Relaxed crystal structures

NaMnGe (P4/nmm), relaxed in r2SCAN:
{"group": "P4/nmm", "origin": 2, "cell": {"a": 4.401, "c": 6.752}, "sites": [["Na", "2c", 0.25, 0.25, 0.3522], ["Mn", "2a", 0.75, 0.25, 0], ["Ge", "2c", 0.25, 0.25, 0.809]]}

MnTlAs (P4/nmm), relaxed in r2SCAN:
{"group": "P4/nmm", "origin": 2, "cell": {"a": 4.144, "c": 8.595}, "sites": [["Tl", "2c", 0.25, 0.25, 0.3438], ["Mn", "2a", 0.75, 0.25, 0], ["As", "2c", 0.25, 0.25, 0.8274]]}

MnInAs (P4/nmm), relaxed in r2SCAN:
{"group": "P4/nmm", "origin": 2, "cell": {"a": 4.054, "c": 8.668}, "sites": [["In", "2c", 0.25, 0.25, 0.342], ["Mn", "2a", 0.75, 0.25, 0], ["As", "2c", 0.25, 0.25, 0.8234]]}

MnTlAs (I4/mmm), relaxed in r2SCAN:
{"group": "I4/mmm", "cell": {"a": 4.126, "c": 19.398}, "sites": [["Tl", "4e", 0, 0, 0.0975], ["Mn", "4d", 0, 0.5, 0.25], ["As", "4e", 0, 0, 0.3268]]}

ThMnSi (P4/nmm), relaxed in r2SCAN:
{"group": "P4/nmm", "origin": 2, "cell": {"a": 4.116, "c": 7.356}, "sites": [["Th", "2c", 0.25, 0.25, 0.3369], ["Mn", "2a", 0.75, 0.25, 0], ["Si", "2c", 0.25, 0.25, 0.7908]]}

MnTlAs (P4/mmm), relaxed in r2SCAN:
{"group": "P4/mmm", "cell": {"a": 4.221, "c": 15.948}, "sites": [["Tl", "1a", 0, 0, 0], ["As", "2h", 0.5, 0.5, 0.1135], ["Mn", "4i", 0, 0.5, 0.1984], ["As", "2g", 0, 0, 0.2889], ["Tl", "2h", 0.5, 0.5, 0.3756], ["Tl", "1b", 0, 0, 0.5]]}

MnZnGe (P4/nmm), relaxed in r2SCAN:
{"group": "P4/nmm", "origin": 2, "cell": {"a": 4.204, "c": 5.988}, "sites": [["Zn", "2b", 0.75, 0.25, 0.5], ["Mn", "2a", 0.75, 0.25, 0], ["Ge", "2c", 0.25, 0.25, 0.7507]]}

MnAs (I4/mmm), relaxed in r2SCAN:
{"group": "I4/mmm", "cell": {"a": 4.36, "c": 9.853}, "sites": [["Mn", "4d", 0, 0.5, 0.25], ["As", "4e", 0, 0, 0.376]]}

MnPbAs (P4/nmm), relaxed in r2SCAN:
{"group": "P4/nmm", "origin": 2, "cell": {"a": 4.247, "c": 7.743}, "sites": [["Pb", "2c", 0.25, 0.25, 0.415], ["Mn", "2a", 0.75, 0.25, 0], ["As", "2c", 0.25, 0.25, 0.8215]]}

MgMnGe (P4/nmm), relaxed in r2SCAN:
{"group": "P4/nmm", "origin": 2, "cell": {"a": 4.145, "c": 19.256}, "sites": [["Mn", "2a", 0.75, 0.25, 0], ["Mn", "4f", 0.75, 0.25, 0.3345], ["Mg", "2b", 0.75, 0.25, 0.5], ["Mg", "2c", 0.25, 0.25, 0.1124], ["Mg", "2c", 0.25, 0.25, 0.7791], ["Ge", "2c", 0.25, 0.25, 0.9199], ["Ge", "2c", 0.25, 0.25, 0.2534], ["Ge", "2c", 0.25, 0.25, 0.5877]]}

MgMnGe (P4/nmm), relaxed in PBE:
{"group": "P4/nmm", "origin": 2, "cell": {"a": 3.883, "c": 6.494}, "sites": [["Mg", "2c", 0.25, 0.25, 0.3307], ["Mn", "2a", 0.75, 0.25, 0], ["Ge", "2c", 0.25, 0.25, 0.7617]]}

MgMnSi (P4/nmm), relaxed in r2SCAN:
{"group": "P4/nmm", "origin": 2, "cell": {"a": 4.084, "c": 18.912}, "sites": [["Mn", "2a", 0.75, 0.25, 0], ["Mn", "4f", 0.75, 0.25, 0.3348], ["Mg", "2b", 0.75, 0.25, 0.5], ["Mg", "2c", 0.25, 0.25, 0.1123], ["Mg", "2c", 0.25, 0.25, 0.7787], ["Si", "2c", 0.25, 0.25, 0.9227], ["Si", "2c", 0.25, 0.25, 0.256], ["Si", "2c", 0.25, 0.25, 0.5904]]}
